Relaxed surfaces of Au2Na8Te5Cl30 (P-1)

Miller indices refer to the conventional cell with roughly a = 11.9 Å, b = 18.1 Å, c = 7.1 Å, alpha = 100.4°, beta = 56.3°, gamma = 108.7°. A slab's termination, or an adsorbate's site, needn't be the most stable one. Unless it was free, the lattice is the bulk crystal's, which may come from another functional.

A (001) slab (4 Au, 60 Cl, 16 Na and 10 Te atoms), relaxed in r2SCAN+rVV10:
90
Lattice="11.8762 0 0 6.1034 17.1045 0 0 0 23.9494" pbc="T T F"
Cl 5.849 0.871 7.173
Au 6.759 2.955 7.417
Cl 8.082 4.825 7.425
Cl 4.052 4.904 7.437
Cl 5.772 14.687 7.448
Cl 2.169 1.124 7.548
Cl 9.953 1.33 7.495
Cl 11.878 4.518 7.497
Cl 5.987 7.903 7.574
Cl 14.16 8.121 7.556
Cl 15.82 11.671 7.633
Cl 9.841 8.206 7.673
Cl 11.868 11.374 7.701
Cl 8.255 11.497 7.673
Cl 14.161 14.775 7.655
Cl 9.915 15.034 7.733
Na 6.126 17.04 8.808
Te 10.03 3.499 8.946
Na 2.208 3.57 8.927
Na 12.023 6.999 8.851
Na 6.098 10.303 8.865
Te 4.015 0.091 8.977
Te 4.107 6.899 8.984
Te 15.93 13.75 9.012
Na 7.98 0.184 9.077
Te 9.956 10.376 9.115
Na 11.894 13.698 9.142
Na 7.96 6.957 9.327
Na 13.922 10.283 9.287
Cl 4.182 2.214 10.305
Cl 11.795 2.427 10.296
Cl 10.137 5.524 10.407
Cl 5.78 5.754 10.438
Cl 2.193 5.882 10.392
Cl 16.041 15.942 10.437
Cl 11.945 16.17 10.434
Cl 8.287 2.538 10.482
Cl 4.201 9.04 10.469
Cl 14.104 12.791 10.539
Au 7.392 14.295 10.524
Cl 11.771 9.166 10.557
Cl 8.099 9.398 10.574
Cl 10.037 12.387 10.642
Cl 5.984 12.481 10.61
Cl 8.277 16.409 10.681
Cl 9.762 0.881 13.268
Cl 12.055 4.81 13.339
Cl 8.003 4.903 13.307
Au 10.647 2.995 13.425
Cl 3.935 4.499 13.411
Cl 9.941 7.892 13.375
Cl 6.268 8.124 13.392
Cl 6.094 1.12 13.515
Cl 1.998 1.348 13.513
Cl 13.838 8.25 13.48
Cl 12.259 11.537 13.511
Cl 7.902 11.767 13.543
Cl 9.752 14.752 13.468
Cl 15.846 11.408 13.557
Cl 13.857 15.076 13.644
Cl 6.244 14.864 13.654
Na 10.079 10.334 14.623
Na 4.118 7.007 14.663
Na 6.146 3.592 14.807
Te 8.083 6.915 14.834
Na 3.956 0.002 14.873
Te 2.109 3.54 14.938
Te 7.92 0.094 14.972
Te 13.933 10.392 14.965
Na 15.831 13.721 15.023
Te 8.01 13.792 15.003
Na 11.913 0.25 15.141
Na 11.942 6.988 15.085
Na 6.017 10.291 15.098
Cl 8.124 2.256 16.216
Cl 6.171 5.916 16.248
Cl 3.879 2.515 16.294
Cl 2.219 5.619 16.317
Cl 9.784 5.793 16.277
Cl 8.199 9.085 16.276
Cl 3.88 9.169 16.393
Cl 12.052 9.387 16.375
Cl 15.87 16.166 16.402
Cl 12.268 2.604 16.501
Cl 13.987 12.386 16.512
Cl 9.957 12.465 16.524
Cl 6.161 12.772 16.452
Au 11.28 14.336 16.532
Cl 8.087 15.961 16.454
Cl 12.19 16.419 16.776

A (001) slab with CO added as an adsorbate (4 Au, 1 C, 60 Cl, 16 Na, 1 O and 10 Te atoms), relaxed in r2SCAN+rVV10 with the first 45 atoms held:
92
Lattice="11.8762 0 0 -5.7728 17.1045 0 0 0 23.9494" pbc="T T F"
Cl 5.849 0.871 5.923
Cl 9.953 1.33 6.245
Au 6.759 2.955 6.167
Cl 0.002 4.518 6.247
Cl 8.082 4.825 6.175
Cl 4.052 4.904 6.187
Cl 5.772 14.687 6.198
Cl 2.169 1.124 6.298
Cl 5.987 7.903 6.324
Cl 2.284 8.121 6.306
Cl -2.036 8.206 6.423
Cl -3.621 11.497 6.423
Cl 3.944 11.671 6.383
Cl 2.285 14.775 6.405
Cl -0.008 11.374 6.451
Cl -1.961 15.034 6.483
Na 0.146 6.999 7.601
Na 6.098 10.303 7.615
Na -5.75 17.04 7.558
Te 4.015 0.091 7.727
Te 10.03 3.499 7.696
Na 2.208 3.57 7.677
Te 4.107 6.899 7.734
Na 7.98 0.184 7.827
Te 4.054 13.75 7.762
Te -1.92 10.376 7.865
Na 0.017 13.698 7.892
Na 2.045 10.283 8.037
Na 7.96 6.957 8.077
Cl -0.081 2.427 9.046
Cl 4.182 2.214 9.055
Cl 2.193 5.882 9.142
Cl 8.287 2.538 9.232
Cl -1.739 5.524 9.157
Cl 5.78 5.754 9.188
Cl 4.201 9.04 9.219
Cl 4.165 15.942 9.187
Cl 0.069 16.17 9.184
Cl -0.105 9.166 9.307
Cl 8.099 9.398 9.324
Cl 2.228 12.791 9.289
Au -4.484 14.295 9.274
Cl -1.84 12.387 9.392
Cl 5.984 12.481 9.36
Cl -3.599 16.409 9.431
Cl 8.02 4.927 12.045
Cl 9.681 0.904 12.056
Cl 3.911 4.534 12.147
Cl 0.124 4.821 12.104
Cl 6.139 1.198 12.228
Cl 1.958 1.404 12.211
Au 10.562 3.027 12.222
Cl -1.931 7.954 12.17
Cl 6.279 8.132 12.153
Cl 1.961 8.249 12.234
Cl 3.981 11.336 12.198
Cl 0.41 11.522 12.22
Cl -3.956 11.74 12.241
Cl -1.957 14.682 12.264
Cl 6.224 15.038 12.279
Cl 2.025 15.197 12.305
Na 4.128 7.015 13.434
Na -1.813 10.414 13.439
Na 3.936 0 13.464
Na 6.141 3.641 13.532
Na 4.084 13.783 13.501
Te 8.089 6.943 13.598
Te 7.924 0.151 13.711
Te 2.088 3.558 13.666
Te 2.098 10.407 13.65
Te -3.816 13.784 13.706
Na 6.049 10.338 13.828
Na 0.117 0.168 13.904
Na 0.061 7.04 13.881
Cl 8.246 2.345 14.854
Cl 3.864 2.515 14.993
Cl 9.794 5.819 15.049
Cl 6.174 5.923 15.009
Cl 2.202 5.631 15.072
Cl 8.178 9.071 15.059
Cl 3.914 9.196 15.113
Cl 0.197 9.485 15.143
Cl 2.285 12.481 15.117
Cl -2.165 12.601 15.149
Cl 6.128 12.815 15.125
Cl 3.975 16.185 15.115
Cl 0.379 2.578 15.217
Cl -3.647 15.927 15.198
Cl 0.023 16.647 15.581
Au 0.124 14.575 16.527
C 0.181 12.92 17.434
O 0.197 11.932 17.978

A (001) slab (4 Au, 60 Cl, 16 Na and 10 Te atoms), relaxed in r2SCAN+rVV10 with the first 45 atoms held:
90
Lattice="11.8762 0 0 -5.7728 17.1045 0 0 0 23.9494" pbc="T T F"
Cl 5.849 0.871 5.923
Cl 9.953 1.33 6.245
Au 6.759 2.955 6.167
Cl 0.002 4.518 6.247
Cl 8.082 4.825 6.175
Cl 4.052 4.904 6.187
Cl 5.772 14.687 6.198
Cl 2.169 1.124 6.298
Cl 5.987 7.903 6.324
Cl 2.284 8.121 6.306
Cl -2.036 8.206 6.423
Cl -3.621 11.497 6.423
Cl 3.944 11.671 6.383
Cl 2.285 14.775 6.405
Cl -0.008 11.374 6.451
Cl -1.961 15.034 6.483
Na 0.146 6.999 7.601
Na 6.098 10.303 7.615
Na -5.75 17.04 7.558
Te 4.015 0.091 7.727
Te 10.03 3.499 7.696
Na 2.208 3.57 7.677
Te 4.107 6.899 7.734
Na 7.98 0.184 7.827
Te 4.054 13.75 7.762
Te -1.92 10.376 7.865
Na 0.017 13.698 7.892
Na 2.045 10.283 8.037
Na 7.96 6.957 8.077
Cl -0.081 2.427 9.046
Cl 4.182 2.214 9.055
Cl 2.193 5.882 9.142
Cl 8.287 2.538 9.232
Cl -1.739 5.524 9.157
Cl 5.78 5.754 9.188
Cl 4.201 9.04 9.219
Cl 4.165 15.942 9.187
Cl 0.069 16.17 9.184
Cl -0.105 9.166 9.307
Cl 8.099 9.398 9.324
Cl 2.228 12.791 9.289
Au -4.484 14.295 9.274
Cl -1.84 12.387 9.392
Cl 5.984 12.481 9.36
Cl -3.599 16.409 9.431
Cl 9.68 0.921 12.05
Cl 8.018 4.963 12.031
Cl 3.913 4.55 12.107
Cl 0.121 4.837 12.094
Cl 6.149 1.156 12.18
Cl 1.972 1.423 12.154
Au 10.568 3.033 12.203
Cl -1.936 7.997 12.243
Cl 6.25 8.152 12.181
Cl -1.967 14.661 12.223
Cl 2.142 15.17 12.241
Cl 1.953 8.383 12.253
Cl 3.907 11.378 12.298
Cl 0.358 11.53 12.342
Cl -3.912 11.696 12.304
Cl 6.217 14.975 12.282
Na 4.143 6.976 13.443
Na -1.83 17.089 13.396
Na 6.139 3.61 13.453
Te 2.095 3.542 13.633
Te 8.061 6.938 13.624
Na -1.864 10.415 13.634
Te 7.895 0.117 13.719
Te 2.048 10.366 13.704
Te -3.774 13.787 13.737
Na 4.112 13.823 13.656
Na 0.094 0.168 13.794
Na 0.003 6.948 13.914
Na 6.052 10.355 13.86
Cl 8.134 2.305 14.879
Cl 3.877 2.501 14.943
Cl 2.206 5.636 15.041
Cl 6.156 5.871 14.994
Cl 9.734 5.774 15.071
Cl 8.112 9.029 15.148
Cl 3.883 9.16 15.109
Cl -3.668 15.972 15.134
Cl 4.019 16.264 15.136
Cl 0.404 2.561 15.18
Cl 0.203 9.358 15.174
Cl -2.072 12.727 15.188
Cl 6.175 12.799 15.186
Au 1.022 14.328 15.369
Cl 0.025 16.391 15.379
Cl 2.339 12.478 15.538

A (001) slab (4 Au, 60 Cl, 16 Na and 10 Te atoms), relaxed in HSE06+D4 with the first 45 atoms held:
90
Lattice="11.8762 0 0 -5.7728 17.1045 0 0 0 23.9494" pbc="T T F"
Cl 5.849 0.871 5.923
Cl 9.953 1.33 6.245
Au 6.759 2.955 6.167
Cl 0.002 4.518 6.247
Cl 8.082 4.825 6.175
Cl 4.052 4.904 6.187
Cl 5.772 14.687 6.198
Cl 2.169 1.124 6.298
Cl 5.987 7.903 6.324
Cl 2.284 8.121 6.306
Cl -2.036 8.206 6.423
Cl -3.621 11.497 6.423
Cl 3.944 11.671 6.383
Cl 2.285 14.775 6.405
Cl -0.008 11.374 6.451
Cl -1.961 15.034 6.483
Na 0.146 6.999 7.601
Na 6.098 10.303 7.615
Na -5.75 17.04 7.558
Te 4.015 0.091 7.727
Te 10.03 3.499 7.696
Na 2.208 3.57 7.677
Te 4.107 6.899 7.734
Na 7.98 0.184 7.827
Te 4.054 13.75 7.762
Te -1.92 10.376 7.865
Na 0.017 13.698 7.892
Na 2.045 10.283 8.037
Na 7.96 6.957 8.077
Cl -0.081 2.427 9.046
Cl 4.182 2.214 9.055
Cl 2.193 5.882 9.142
Cl 8.287 2.538 9.232
Cl -1.739 5.524 9.157
Cl 5.78 5.754 9.188
Cl 4.201 9.04 9.219
Cl 4.165 15.942 9.187
Cl 0.069 16.17 9.184
Cl -0.105 9.166 9.307
Cl 8.099 9.398 9.324
Cl 2.228 12.791 9.289
Au -4.484 14.295 9.274
Cl -1.84 12.387 9.392
Cl 5.984 12.481 9.36
Cl -3.599 16.409 9.431
Cl 9.744 0.983 12.128
Cl 8.059 5.056 12.097
Cl 3.978 4.596 12.194
Cl 0.188 4.899 12.164
Cl 6.242 1.198 12.267
Cl 2.096 1.441 12.267
Au 10.636 3.102 12.286
Cl -1.888 8.037 12.338
Cl 6.306 8.217 12.282
Cl -1.912 14.66 12.319
Cl 2.024 8.504 12.366
Cl 3.94 11.439 12.433
Cl -3.86 11.738 12.412
Cl 6.281 15.004 12.393
Cl 2.241 15.242 12.374
Cl 0.432 11.562 12.455
Na 6.216 3.669 13.508
Na 4.21 7.022 13.526
Na -1.712 17.078 13.484
Te 2.174 3.574 13.705
Te 8.113 6.993 13.7
Na -1.805 10.444 13.721
Te 8.001 0.208 13.795
Te 2.106 10.43 13.826
Te -3.707 13.813 13.826
Na 4.186 13.883 13.812
Na 0.221 0.182 13.903
Na 0.048 6.968 14.012
Na 6.106 10.398 13.997
Cl 8.203 2.39 14.948
Cl 3.937 2.585 15.012
Cl 2.266 5.645 15.108
Cl 9.76 5.825 15.141
Cl 6.231 5.922 15.067
Cl 8.177 9.049 15.243
Cl 3.925 9.187 15.2
Cl -3.547 15.98 15.227
Cl 4.105 16.39 15.227
Cl 0.525 2.593 15.263
Cl 0.265 9.379 15.252
Cl -2.033 12.752 15.267
Cl 6.265 12.844 15.298
Au 1.133 14.403 15.547
Cl 0.183 16.491 15.471
Cl 2.412 12.527 15.705

A (001) slab with CO added as an adsorbate (4 Au, 1 C, 60 Cl, 16 Na, 1 O and 10 Te atoms), relaxed in HSE06+D4 with the first 45 atoms held:
92
Lattice="11.8762 0 0 -5.7728 17.1045 0 0 0 23.9494" pbc="T T F"
Cl 5.849 0.871 5.923
Cl 9.953 1.33 6.245
Au 6.759 2.955 6.167
Cl 0.002 4.518 6.247
Cl 8.082 4.825 6.175
Cl 4.052 4.904 6.187
Cl 5.772 14.687 6.198
Cl 2.169 1.124 6.298
Cl 5.987 7.903 6.324
Cl 2.284 8.121 6.306
Cl -2.036 8.206 6.423
Cl -3.621 11.497 6.423
Cl 3.944 11.671 6.383
Cl 2.285 14.775 6.405
Cl -0.008 11.374 6.451
Cl -1.961 15.034 6.483
Na 0.146 6.999 7.601
Na 6.098 10.303 7.615
Na -5.75 17.04 7.558
Te 4.015 0.091 7.727
Te 10.03 3.499 7.696
Na 2.208 3.57 7.677
Te 4.107 6.899 7.734
Na 7.98 0.184 7.827
Te 4.054 13.75 7.762
Te -1.92 10.376 7.865
Na 0.017 13.698 7.892
Na 2.045 10.283 8.037
Na 7.96 6.957 8.077
Cl -0.081 2.427 9.046
Cl 4.182 2.214 9.055
Cl 2.193 5.882 9.142
Cl 8.287 2.538 9.232
Cl -1.739 5.524 9.157
Cl 5.78 5.754 9.188
Cl 4.201 9.04 9.219
Cl 4.165 15.942 9.187
Cl 0.069 16.17 9.184
Cl -0.105 9.166 9.307
Cl 8.099 9.398 9.324
Cl 2.228 12.791 9.289
Au -4.484 14.295 9.274
Cl -1.84 12.387 9.392
Cl 5.984 12.481 9.36
Cl -3.599 16.409 9.431
Cl 9.662 0.886 12.147
Cl 8.02 4.995 12.101
Cl 3.929 4.538 12.239
Cl 0.134 4.797 12.175
Cl -1.934 7.971 12.245
Cl 6.184 1.194 12.331
Cl 2.025 1.389 12.341
Au 10.583 3.003 12.301
Cl 6.302 8.168 12.25
Cl 1.995 8.291 12.327
Cl 3.986 11.352 12.316
Cl 0.449 11.512 12.312
Cl -3.93 11.779 12.357
Cl -1.935 14.671 12.375
Cl 6.277 15.045 12.406
Cl 2.067 15.222 12.426
Na 4.154 7.042 13.527
Na -1.786 10.42 13.531
Na 6.186 3.666 13.584
Na 4.127 13.795 13.629
Na -1.777 17.083 13.588
Te 2.122 3.561 13.745
Te 8.107 6.968 13.663
Te 2.117 10.423 13.747
Te 7.962 0.173 13.804
Te -3.77 13.79 13.817
Na 0.078 7.041 13.932
Na 6.068 10.351 13.97
Na 0.208 0.155 14.061
Cl 8.29 2.366 14.913
Cl 3.879 2.567 15.075
Cl 2.216 5.619 15.137
Cl 9.8 5.842 15.097
Cl 6.213 5.934 15.074
Cl 8.211 9.068 15.144
Cl 3.921 9.212 15.216
Cl 0.223 9.482 15.216
Cl 2.276 12.489 15.201
Cl -2.125 12.615 15.234
Cl 6.183 12.829 15.242
Cl 4.016 16.243 15.202
Cl 0.449 2.591 15.316
Cl -3.57 15.917 15.326
Cl 0.084 16.715 15.727
Au 0.172 14.665 16.713
C 0.231 12.996 17.628
O 0.256 12.011 18.162
